Relaxed surfaces of CoPt3O6 (Cmmm)

Miller indices refer to the conventional cell with roughly a = 7.1 Å, b = 9.9 Å, c = 3.2 Å. A slab's termination, or an adsorbate's site, needn't be the most stable one. Unless it was free, the lattice is the bulk crystal's, which may come from another functional.

A (021) slab with O added as an adsorbate (4 Co, 25 O and 12 Pt atoms, net moment 2 μB), relaxed in r2SCAN+U with the first 13 atoms held:
41
Lattice="6.876 0 0 -3.2443 6.0625 0 0 0 23.6319" pbc="T T F"
O 1.986 0.567 5.846
O 4.065 4.034 5.847
O 5.88 0.594 6.058
Pt -1.135 4.794 6.497
Pt 0.615 1.651 6.602
Co 4.079 1.676 6.615
Pt 2.462 4.737 6.598
O 2.272 2.755 7.128
O -0.954 2.928 7.223
O 0.598 5.513 7.218
O 0.502 1.483 8.615
O 2.559 4.925 8.613
O 4.272 1.557 8.712
Co 2.481 2.634 9.228
Pt -0.978 2.657 9.23
Pt -2.622 5.684 9.245
Pt 0.825 5.662 9.221
O 0.661 3.718 9.774
O 2.327 0.342 9.892
O 4.417 3.841 9.917
O -0.969 2.318 11.221
O 1.124 5.8 11.225
O 2.788 2.433 11.368
Pt 2.621 0.474 11.889
Pt 6.061 0.467 11.884
Co 1.006 3.52 11.924
Pt 4.426 3.497 11.922
O -0.801 4.577 12.428
O 0.87 1.209 12.518
O 2.954 4.7 12.601
O 2.903 0.62 13.873
O 4.454 3.091 13.905
O 1.242 3.267 14.062
Co -0.484 4.485 14.525
Pt 4.664 1.213 14.589
Pt 1.07 1.267 14.559
Pt 2.935 4.271 14.638
O -2.291 5.399 15.075
O 1.468 5.464 15.231
O -0.577 1.872 15.303
O 2.976 3.358 16.24

A (021) slab with O added as an adsorbate (4 Co, 25 O and 12 Pt atoms, net moment 2 μB), relaxed in r2SCAN+U with the first 13 atoms held:
41
Lattice="6.876 0 0 -3.2443 6.0625 0 0 0 23.6319" pbc="T T F"
O 1.986 0.567 5.846
O 4.065 4.034 5.847
O 5.88 0.594 6.058
Pt -1.135 4.794 6.497
Pt 0.615 1.651 6.602
Co 4.079 1.676 6.615
Pt 2.462 4.737 6.598
O 2.272 2.755 7.128
O -0.954 2.928 7.223
O 0.598 5.513 7.218
O 0.502 1.483 8.615
O 2.559 4.925 8.613
O 4.272 1.557 8.712
Co 2.471 2.636 9.237
Pt -0.988 2.658 9.235
Pt -2.613 5.681 9.229
Pt 0.821 5.673 9.224
O 0.639 3.734 9.78
O 2.324 0.353 9.9
O 4.406 3.845 9.923
O -0.996 2.342 11.24
O 1.099 5.822 11.235
O 2.775 2.445 11.381
Pt 2.598 0.488 11.909
Pt 6.023 0.502 11.928
Co 0.982 3.55 11.929
Pt 4.397 3.525 11.937
O -0.841 4.604 12.443
O 0.855 1.235 12.539
O 2.92 4.727 12.63
O 2.85 0.616 13.894
O 4.415 3.151 13.927
O 1.211 3.29 14.063
Co -0.569 4.484 14.545
Pt 0.992 1.321 14.552
Pt 4.619 1.263 14.583
Pt 2.875 4.32 14.665
O -2.38 5.475 15.092
O 1.407 5.505 15.203
O -0.621 1.996 15.3
O 2.953 3.491 16.299

A (021) slab with O2H added as an adsorbate (4 Co, 1 H, 26 O and 12 Pt atoms, net moment 1 μB), relaxed in r2SCAN+U with the first 13 atoms held:
43
Lattice="6.876 0 0 -3.2443 6.0625 0 0 0 23.6319" pbc="T T F"
O 1.986 0.567 5.846
O 4.065 4.034 5.847
O 5.88 0.594 6.058
Pt -1.135 4.794 6.497
Pt 0.615 1.651 6.602
Co 4.079 1.676 6.615
Pt 2.462 4.737 6.598
O 2.272 2.755 7.128
O -0.954 2.928 7.223
O 0.598 5.513 7.218
O 0.502 1.483 8.615
O 2.559 4.925 8.613
O 4.272 1.557 8.712
Co 2.479 2.64 9.225
Pt -0.978 2.656 9.224
Pt -2.62 5.684 9.239
Pt 0.824 5.667 9.226
O 0.658 3.72 9.774
O 2.323 0.349 9.9
O 4.416 3.836 9.899
O -0.974 2.328 11.23
O 1.112 5.818 11.227
O 2.783 2.452 11.367
Pt 2.609 0.506 11.899
Pt 6.051 0.486 11.9
Co 0.967 3.499 11.916
Pt 4.433 3.515 11.908
O -0.808 4.61 12.422
O 2.953 4.7 12.532
O 0.854 1.236 12.578
O 2.916 0.664 13.897
O 4.46 3.232 13.909
O 1.267 3.394 14.052
Co -0.521 4.538 14.515
Pt 2.936 4.52 14.542
Pt 1.179 1.417 14.612
Pt 4.606 1.364 14.615
O -2.289 5.52 15.103
O 1.516 5.593 15.27
O -0.577 2.099 15.383
H -0.428 1.878 16.338
O 1.826 1.685 16.509
O 0.917 1.698 17.413

A (021) slab with O2H added as an adsorbate (4 Co, 1 H, 26 O and 12 Pt atoms, net moment 3 μB), relaxed in r2SCAN+U with the first 13 atoms held:
43
Lattice="6.876 0 0 -3.2443 6.0625 0 0 0 23.6319" pbc="T T F"
O 1.986 0.567 5.846
O 4.065 4.034 5.847
O 5.88 0.594 6.058
Pt -1.135 4.794 6.497
Pt 0.615 1.651 6.602
Co 4.079 1.676 6.615
Pt 2.462 4.737 6.598
O 2.272 2.755 7.128
O -0.954 2.928 7.223
O 0.598 5.513 7.218
O 0.502 1.483 8.615
O 2.559 4.925 8.613
O 4.272 1.557 8.712
Co 2.473 2.644 9.231
Pt -0.981 2.653 9.224
Pt -2.618 5.684 9.236
Pt 0.825 5.669 9.228
O 0.652 3.723 9.813
O 2.325 0.355 9.895
O 4.412 3.834 9.892
O -1.003 2.311 11.213
O 1.121 5.831 11.222
O 2.763 2.474 11.383
Pt 2.612 0.509 11.891
Pt 6.057 0.49 11.893
Co 0.981 3.524 11.908
Pt 4.438 3.519 11.898
O -0.779 4.597 12.389
O 2.99 4.725 12.531
O 0.854 1.227 12.569
O 2.924 0.66 13.888
O 4.474 3.244 13.896
O 1.29 3.398 13.985
Co -0.509 4.533 14.489
Pt 2.952 4.53 14.53
Pt 1.191 1.424 14.593
Pt 4.615 1.373 14.595
O -2.28 5.529 15.103
O 1.524 5.597 15.249
O -0.561 2.132 15.339
H -0.425 1.956 16.305
O 1.845 1.709 16.486
O 0.94 1.814 17.386

A (021) slab with O2H added as an adsorbate (4 Co, 1 H, 26 O and 12 Pt atoms, net moment 1 μB), relaxed in r2SCAN+U with the first 13 atoms held:
43
Lattice="6.876 0 0 -3.2443 6.0625 0 0 0 23.6319" pbc="T T F"
O 1.986 0.567 5.846
O 4.065 4.034 5.847
O 5.88 0.594 6.058
Pt -1.135 4.794 6.497
Pt 0.615 1.651 6.602
Co 4.079 1.676 6.615
Pt 2.462 4.737 6.598
O 2.272 2.755 7.128
O -0.954 2.928 7.223
O 0.598 5.513 7.218
O 0.502 1.483 8.615
O 2.559 4.925 8.613
O 4.272 1.557 8.712
Co 2.478 2.637 9.225
Pt -0.978 2.658 9.232
Pt -2.621 5.683 9.242
Pt 0.824 5.664 9.219
O 0.66 3.722 9.777
O 2.324 0.343 9.893
O 4.416 3.842 9.918
O -0.971 2.327 11.23
O 1.118 5.816 11.223
O 2.778 2.44 11.365
Pt 2.617 0.487 11.89
Pt 6.057 0.471 11.888
Co 0.997 3.545 11.926
Pt 4.416 3.5 11.922
O -0.816 4.592 12.439
O 0.859 1.213 12.535
O 2.936 4.696 12.582
O 2.896 0.663 13.871
O 4.402 3.096 13.911
O 1.197 3.304 14.068
Pt 1.057 1.29 14.547
Co -0.53 4.497 14.527
Pt 4.643 1.237 14.614
Pt 2.899 4.314 14.625
O -2.304 5.432 15.092
O -0.594 1.853 15.323
O 1.452 5.511 15.268
O 2.76 3.615 16.461
O 4.052 3.347 16.973
H 4.277 4.197 17.381

A (021) slab with O2H added as an adsorbate (4 Co, 1 H, 26 O and 12 Pt atoms, net moment 5 μB), relaxed in r2SCAN+U with the first 13 atoms held:
43
Lattice="6.876 0 0 -3.2443 6.0625 0 0 0 23.6319" pbc="T T F"
O 1.986 0.567 5.846
O 4.065 4.034 5.847
O 5.88 0.594 6.058
Pt -1.135 4.794 6.497
Pt 0.615 1.651 6.602
Co 4.079 1.676 6.615
Pt 2.462 4.737 6.598
O 2.272 2.755 7.128
O -0.954 2.928 7.223
O 0.598 5.513 7.218
O 0.502 1.483 8.615
O 2.559 4.925 8.613
O 4.272 1.557 8.712
Co 2.465 2.641 9.238
Pt -0.98 2.651 9.234
Pt -2.619 5.682 9.24
Pt 0.828 5.666 9.225
O 2.329 0.354 9.884
O 0.657 3.72 9.856
O 4.408 3.832 9.903
O -1.007 2.287 11.205
O 1.137 5.856 11.202
O 2.713 2.472 11.412
Pt 2.629 0.473 11.881
Pt 6.072 0.462 11.872
Co 0.981 3.512 11.907
Pt 4.423 3.492 11.901
O -0.736 4.532 12.358
O 0.868 1.153 12.529
O 3.006 4.725 12.576
O 2.918 0.587 13.862
O 4.431 3.09 13.882
O 1.237 3.288 13.932
Pt 1.091 1.277 14.52
Co -0.556 4.391 14.475
Pt 4.678 1.216 14.57
Pt 2.923 4.304 14.584
O -2.285 5.413 15.092
O -0.559 1.923 15.25
O 1.503 5.505 15.236
O 2.74 3.55 16.397
O 4.026 3.267 16.923
H 4.254 4.111 17.347

A (021) slab with O2H added as an adsorbate (4 Co, 1 H, 26 O and 12 Pt atoms, net moment 1 μB), relaxed in r2SCAN+U with the first 13 atoms held:
43
Lattice="6.876 0 0 -3.2443 6.0625 0 0 0 23.6319" pbc="T T F"
O 1.986 0.567 5.846
O 4.065 4.034 5.847
O 5.88 0.594 6.058
Pt -1.135 4.794 6.497
Pt 0.615 1.651 6.602
Co 4.079 1.676 6.615
Pt 2.462 4.737 6.598
O 2.272 2.755 7.128
O -0.954 2.928 7.223
O 0.598 5.513 7.218
O 0.502 1.483 8.615
O 2.559 4.925 8.613
O 4.272 1.557 8.712
Co 2.478 2.63 9.228
Pt -0.977 2.655 9.228
Pt -2.622 5.685 9.246
Pt 0.823 5.664 9.222
O 0.662 3.718 9.772
O 2.32 0.339 9.91
O 4.418 3.841 9.914
O -0.963 2.318 11.224
O 1.127 5.808 11.222
O 2.78 2.439 11.38
Pt 2.628 0.476 11.912
Pt 6.059 0.473 11.904
Co 1.003 3.532 11.902
Pt 4.434 3.503 11.912
O -0.79 4.574 12.432
O 0.853 1.176 12.618
O 2.988 4.724 12.616
O 2.999 0.643 13.885
O 4.435 3.094 13.889
O 1.273 3.342 14.028
Co -0.599 4.351 14.521
Pt 4.77 1.251 14.591
Pt 1.222 1.393 14.583
Pt 2.943 4.312 14.624
O -2.219 5.429 15.069
O -0.506 2.026 15.29
O 1.62 5.575 15.33
H 3.143 1.638 16.237
O 2.265 2.082 16.356
O 2.678 3.483 16.436

A (021) slab with O2H added as an adsorbate (4 Co, 1 H, 26 O and 12 Pt atoms, net moment 1 μB), relaxed in r2SCAN+U with the first 13 atoms held:
43
Lattice="6.876 0 0 -3.2443 6.0625 0 0 0 23.6319" pbc="T T F"
O 1.986 0.567 5.846
O 4.065 4.034 5.847
O 5.88 0.594 6.058
Pt -1.135 4.794 6.497
Pt 0.615 1.651 6.602
Co 4.079 1.676 6.615
Pt 2.462 4.737 6.598
O 2.272 2.755 7.128
O -0.954 2.928 7.223
O 0.598 5.513 7.218
O 0.502 1.483 8.615
O 2.559 4.925 8.613
O 4.272 1.557 8.712
Co 2.481 2.636 9.226
Pt -0.978 2.656 9.224
Pt -2.623 5.686 9.249
Pt 0.825 5.665 9.226
O 0.661 3.717 9.771
O 2.322 0.342 9.912
O 4.418 3.842 9.916
O -0.967 2.316 11.221
O 1.129 5.805 11.226
O 2.783 2.449 11.382
Pt 2.624 0.491 11.909
Pt 6.062 0.479 11.907
Co 0.978 3.501 11.895
Pt 4.444 3.503 11.917
O -0.786 4.588 12.426
O 0.854 1.188 12.61
O 2.999 4.729 12.628
O 2.985 0.704 13.886
O 4.473 3.114 13.898
O 1.257 3.347 14.023
Co -0.54 4.522 14.499
Pt 4.749 1.258 14.607
Pt 1.204 1.415 14.616
Pt 2.94 4.315 14.585
O -2.235 5.446 15.066
O -0.534 1.967 15.338
O 1.55 5.524 15.305
O 2.038 1.921 16.377
O 2.537 3.312 16.431
H 1.772 3.81 16.778

A (021) slab with O2H added as an adsorbate (4 Co, 1 H, 26 O and 12 Pt atoms, net moment 1 μB), relaxed in r2SCAN+U with the first 13 atoms held:
43
Lattice="6.876 0 0 -3.2443 6.0625 0 0 0 23.6319" pbc="T T F"
O 1.986 0.567 5.846
O 4.065 4.034 5.847
O 5.88 0.594 6.058
Pt -1.135 4.794 6.497
Pt 0.615 1.651 6.602
Co 4.079 1.676 6.615
Pt 2.462 4.737 6.598
O 2.272 2.755 7.128
O -0.954 2.928 7.223
O 0.598 5.513 7.218
O 0.502 1.483 8.615
O 2.559 4.925 8.613
O 4.272 1.557 8.712
Co 2.477 2.636 9.241
Pt -0.984 2.658 9.228
Pt -2.615 5.684 9.236
Pt 0.821 5.673 9.23
O 0.642 3.732 9.776
O 2.32 0.35 9.919
O 4.412 3.845 9.914
O -0.976 2.333 11.229
O 1.111 5.819 11.234
O 2.786 2.453 11.394
Pt 2.612 0.496 11.929
Pt 6.044 0.5 11.931
Co 0.973 3.51 11.916
Pt 4.437 3.525 11.926
O -0.805 4.606 12.441
O 0.851 1.194 12.639
O 2.996 4.753 12.643
O 2.97 0.664 13.899
O 4.481 3.153 13.898
O 1.288 3.353 14.025
Co -0.574 4.499 14.537
Pt 4.765 1.276 14.568
Pt 1.201 1.437 14.638
Pt 2.943 4.348 14.601
O -2.267 5.483 15.148
O -0.537 2.077 15.295
O 1.546 5.551 15.299
O 2.031 1.947 16.401
O 2.535 3.336 16.453
H 1.768 3.831 16.797

A (021) slab (4 Co, 24 O and 12 Pt atoms), relaxed in r2SCAN+U with the first 13 atoms held:
40
Lattice="6.876 0 0 -3.2443 6.0625 0 0 0 23.6319" pbc="T T F"
O 1.986 0.567 5.846
O 4.065 4.034 5.847
O 5.88 0.594 6.058
Pt -1.135 4.794 6.497
Pt 0.615 1.651 6.602
Co 4.079 1.676 6.615
Pt 2.462 4.737 6.598
O 2.272 2.755 7.128
O -0.954 2.928 7.223
O 0.598 5.513 7.218
O 0.502 1.483 8.615
O 2.559 4.925 8.613
O 4.272 1.557 8.712
Co 2.469 2.638 9.236
Pt -0.988 2.658 9.23
Pt -2.61 5.68 9.221
Pt 0.818 5.677 9.228
O 0.634 3.738 9.778
O 2.321 0.356 9.908
O 4.406 3.841 9.905
O -1.002 2.354 11.246
O 1.083 5.839 11.244
O 2.771 2.457 11.374
Pt 2.586 0.518 11.924
Pt 6.014 0.515 11.93
Pt 4.392 3.537 11.921
Co 0.935 3.557 11.916
O -0.868 4.638 12.439
O 0.846 1.27 12.537
O 2.903 4.712 12.537
O 2.807 0.683 13.933
O 4.359 3.267 13.929
O 1.132 3.44 14.025
Co -0.676 4.519 14.537
Pt 2.79 4.544 14.549
Pt 0.943 1.458 14.555
Pt 4.541 1.401 14.654
O -2.475 5.6 15.093
O -0.661 2.159 15.305
O 1.421 5.629 15.306
